Relaxed structures from a DFT study of CF2 adsorbed on α-cristobalite SiO2(101) with 4.9 F per nm²

They can include metastable forms and reference structures, such as a clean host or a free molecule. Learned potentials proposed many of the starting structures, and made any amorphous part.

A slab (CF10H8O56Si32), relaxed in r2SCAN+rVV10 with the first 40 atoms held:
107
Lattice="12.8567 0 0 -2.0524 12.6918 0 0 0 25" pbc="T T F"
H 7.08 2.814 5
H 3.353 5.987 5
H -0.375 9.16 5
H 8.755 12.333 5
H 1.73 0.184 5.474
H 10.859 3.357 5.474
H 7.132 6.53 5.474
H 3.405 9.703 5.474
O 5.86 1.102 6.332
O 2.133 4.275 6.332
O 11.262 7.448 6.332
O 7.535 10.621 6.332
Si 6.589 2.542 6.355
Si 2.862 5.715 6.355
Si -0.866 8.888 6.355
Si 8.264 12.061 6.355
Si 2.254 0.294 6.843
O 9.267 0.518 6.773
Si 11.383 3.467 6.843
O 5.539 3.691 6.773
Si 7.656 6.64 6.843
O 1.812 6.864 6.773
Si 3.929 9.813 6.843
O 10.941 10.037 6.773
O 0 2.816 6.898
O 9.129 5.989 6.898
O 5.402 9.162 6.898
O 1.675 12.335 6.898
Si 5.232 0.017 7.345
O 2.383 1.84 7.29
Si 1.505 3.19 7.345
O 11.512 5.013 7.29
Si 10.634 6.363 7.345
O 7.785 8.186 7.29
Si 6.907 9.536 7.345
O 4.058 11.358 7.29
O 7.806 2.577 7.414
O 4.078 5.75 7.414
O 0.351 8.923 7.414
O 9.48 12.096 7.414
Si 9.103 1.718 7.844
Si 5.376 4.891 7.845
Si 1.649 8.065 7.845
Si 10.778 11.238 7.845
O 10.408 2.672 7.866
O 6.68 5.847 7.866
O 2.953 9.02 7.866
O -0.774 12.193 7.866
O 5.272 0.649 8.833
O 1.535 3.81 8.837
O 10.66 6.998 8.833
O 6.939 10.169 8.831
O 8.89 1.126 9.328
O 5.179 4.295 9.331
O 1.453 7.467 9.33
O 10.577 10.642 9.329
Si 4.739 0.361 10.328
Si 1.008 3.524 10.335
O 9.408 5.251 10.304
Si 10.125 6.699 10.325
O 5.672 8.439 10.317
Si 6.408 9.878 10.325
O 1.962 11.61 10.319
O 0.294 2.076 10.351
O 11.005 0.615 10.818
Si 9.531 1.263 10.806
O 3.686 1.506 10.754
Si 5.807 4.439 10.815
O -0.048 4.667 10.757
Si 2.076 7.609 10.816
O 9.059 7.822 10.773
O -0.165 10.13 10.842
Si -1.647 10.767 10.813
O 5.357 11.022 10.757
O 7.279 3.781 10.865
O 3.55 6.952 10.869
O 9.675 2.811 11.245
O 5.948 5.99 11.241
O 2.223 9.159 11.244
Si 12.497 0.958 11.308
Si 8.785 4.148 11.297
Si 5.055 7.325 11.301
Si 1.333 10.497 11.296
O -1.523 12.313 11.264
O 5.96 0.404 11.382
O 2.237 3.584 11.378
O 11.352 6.741 11.373
O 7.637 9.919 11.366
O 8.566 0.483 11.83
Si 3.53 2.724 11.802
O 4.839 3.655 11.836
Si -0.207 5.89 11.799
O 1.101 6.826 11.829
Si 8.925 9.06 11.805
O 10.267 9.941 11.816
Si 5.207 12.242 11.803
F 12.484 1.52 12.781
F 8.81 4.725 12.759
F 5.079 7.893 12.767
F 1.341 11.063 12.763
F 3.311 2.151 13.244
F -0.421 5.324 13.244
F 5 11.675 13.25
F 8.699 8.518 13.259
C 8.886 11.972 13.969
F 10.128 0.068 14.611
F 9.761 11.59 14.852

A slab (CF10H8O56Si32), relaxed in r2SCAN+rVV10 with the first 40 atoms held:
107
Lattice="12.8567 0 0 -2.0524 12.6918 0 0 0 25" pbc="T T F"
H 7.08 2.814 5
H 3.353 5.987 5
H -0.375 9.16 5
H 8.755 12.333 5
H 1.73 0.184 5.474
H 10.859 3.357 5.474
H 7.132 6.53 5.474
H 3.405 9.703 5.474
O 5.86 1.102 6.332
O 2.133 4.275 6.332
O 11.262 7.448 6.332
O 7.535 10.621 6.332
Si 6.589 2.542 6.355
Si 2.862 5.715 6.355
Si -0.866 8.888 6.355
Si 8.264 12.061 6.355
Si 2.254 0.294 6.843
O 9.267 0.518 6.773
Si 11.383 3.467 6.843
O 5.539 3.691 6.773
Si 7.656 6.64 6.843
O 1.812 6.864 6.773
Si 3.929 9.813 6.843
O 10.941 10.037 6.773
O 0 2.816 6.898
O 9.129 5.989 6.898
O 5.402 9.162 6.898
O 1.675 12.335 6.898
Si 5.232 0.017 7.345
O 2.383 1.84 7.29
Si 1.505 3.19 7.345
O 11.512 5.013 7.29
Si 10.634 6.363 7.345
O 7.785 8.186 7.29
Si 6.907 9.536 7.345
O 4.058 11.358 7.29
O 7.806 2.577 7.414
O 4.078 5.75 7.414
O 0.351 8.923 7.414
O 9.48 12.096 7.414
Si 9.104 1.719 7.844
Si 5.376 4.891 7.845
Si 1.649 8.064 7.845
Si 10.778 11.238 7.845
O 10.408 2.674 7.866
O 6.68 5.846 7.866
O 2.953 9.019 7.865
O -0.774 12.192 7.865
O 5.27 0.646 8.834
O 1.535 3.813 8.836
O 10.659 6.996 8.833
O 6.938 10.167 8.832
O 8.9 1.125 9.328
O 5.176 4.296 9.33
O 1.45 7.468 9.329
O 10.576 10.643 9.329
Si 4.719 0.362 10.324
O 0.264 2.088 10.333
Si 0.991 3.529 10.328
O 9.383 5.267 10.308
Si 10.113 6.709 10.324
O 5.654 8.445 10.314
Si 6.395 9.881 10.322
O 1.933 11.615 10.309
O 3.673 1.515 10.741
O -0.058 4.681 10.743
O 5.345 11.032 10.741
Si 9.523 1.273 10.813
Si 5.793 4.443 10.818
Si 2.065 7.614 10.818
O 9.056 7.846 10.758
Si -1.66 10.779 10.817
O 10.993 0.616 10.864
O 7.264 3.784 10.878
O 3.537 6.956 10.881
O -0.184 10.129 10.862
O 9.665 2.824 11.241
O 5.936 5.996 11.24
O 2.211 9.167 11.24
Si 12.495 0.972 11.314
Si 8.771 4.158 11.302
Si 5.044 7.331 11.303
Si 1.318 10.502 11.297
O -1.524 12.328 11.251
O 5.93 0.394 11.391
O 2.212 3.579 11.382
O 11.334 6.745 11.378
O 7.613 9.922 11.376
O 8.537 0.501 11.824
Si 3.512 2.725 11.798
O 4.817 3.664 11.833
Si -0.22 5.896 11.795
O 1.084 6.836 11.829
Si 8.911 9.072 11.805
O 10.239 9.972 11.822
Si 5.189 12.245 11.794
F 12.52 1.543 12.779
F 8.802 4.731 12.765
F 5.076 7.902 12.768
F 1.344 11.073 12.762
F 3.302 2.143 13.237
F -0.429 5.318 13.236
F 5.009 11.667 13.242
F 8.69 8.508 13.25
C 8.517 11.957 14.044
F 10.192 0.458 14.407
F 8.289 11.203 15.076

A slab (CF10H8O56Si32), relaxed in r2SCAN+rVV10 with the first 40 atoms held:
107
Lattice="12.8567 0 0 -2.0524 12.6918 0 0 0 25" pbc="T T F"
H 7.08 2.814 5
H 3.353 5.987 5
H -0.375 9.16 5
H 8.755 12.333 5
H 1.73 0.184 5.474
H 10.859 3.357 5.474
H 7.132 6.53 5.474
H 3.405 9.703 5.474
O 5.86 1.102 6.332
O 2.133 4.275 6.332
O 11.262 7.448 6.332
O 7.535 10.621 6.332
Si 6.589 2.542 6.355
Si 2.862 5.715 6.355
Si -0.866 8.888 6.355
Si 8.264 12.061 6.355
Si 2.254 0.294 6.843
O 9.267 0.518 6.773
Si 11.383 3.467 6.843
O 5.539 3.691 6.773
Si 7.656 6.64 6.843
O 1.812 6.864 6.773
Si 3.929 9.813 6.843
O 10.941 10.037 6.773
O 0 2.816 6.898
O 9.129 5.989 6.898
O 5.402 9.162 6.898
O 1.675 12.335 6.898
Si 5.232 0.017 7.345
O 2.383 1.84 7.29
Si 1.505 3.19 7.345
O 11.512 5.013 7.29
Si 10.634 6.363 7.345
O 7.785 8.186 7.29
Si 6.907 9.536 7.345
O 4.058 11.358 7.29
O 7.806 2.577 7.414
O 4.078 5.75 7.414
O 0.351 8.923 7.414
O 9.48 12.096 7.414
Si 9.105 1.719 7.844
Si 5.376 4.891 7.845
Si 1.649 8.064 7.847
Si 10.777 11.237 7.845
O 10.408 2.674 7.866
O 6.68 5.846 7.865
O 2.953 9.02 7.865
O -0.774 12.191 7.866
O 5.264 0.64 8.837
O 1.539 3.821 8.832
O 10.667 6.995 8.832
O 6.937 10.168 8.831
O 8.908 1.125 9.331
O 5.177 4.294 9.33
O 1.454 7.474 9.335
O 10.559 10.644 9.327
Si 4.707 0.367 10.326
O 0.256 2.103 10.316
Si 0.989 3.543 10.323
O 9.367 5.286 10.31
Si 10.114 6.718 10.322
O 5.652 8.454 10.323
Si 6.395 9.887 10.323
O 1.919 11.623 10.33
O 3.665 1.527 10.736
O -0.062 4.694 10.734
O 9.072 7.875 10.738
O 5.349 11.044 10.741
Si 9.53 1.288 10.816
Si 5.79 4.447 10.819
Si 2.06 7.625 10.828
O -0.202 10.122 10.843
Si -1.67 10.789 10.811
O 10.996 0.621 10.884
O 7.261 3.787 10.884
O 3.534 6.972 10.896
O 9.671 2.841 11.228
O 5.934 6.001 11.232
O -1.515 12.342 11.229
Si 12.506 0.987 11.305
Si 8.768 4.169 11.302
Si 5.044 7.338 11.314
O 2.192 9.177 11.255
Si 1.291 10.506 11.308
O 5.923 0.408 11.392
O 2.204 3.587 11.383
O 11.329 6.75 11.383
O 7.614 9.935 11.375
O 8.543 0.52 11.834
Si 3.505 2.734 11.798
O 4.809 3.673 11.833
Si -0.224 5.9 11.796
O 1.078 6.841 11.833
Si 8.91 9.081 11.8
O 10.216 10.019 11.836
Si 5.191 12.265 11.79
F 12.545 1.551 12.771
F 8.805 4.735 12.768
F 5.093 7.898 12.78
F 1.257 11.082 12.768
F 3.296 2.146 13.234
F -0.434 5.312 13.232
F 8.694 8.497 13.236
F 3.948 10.639 13.547
C 4.96 11.541 13.537
F 6.069 10.892 13.957
F 4.669 12.478 14.459
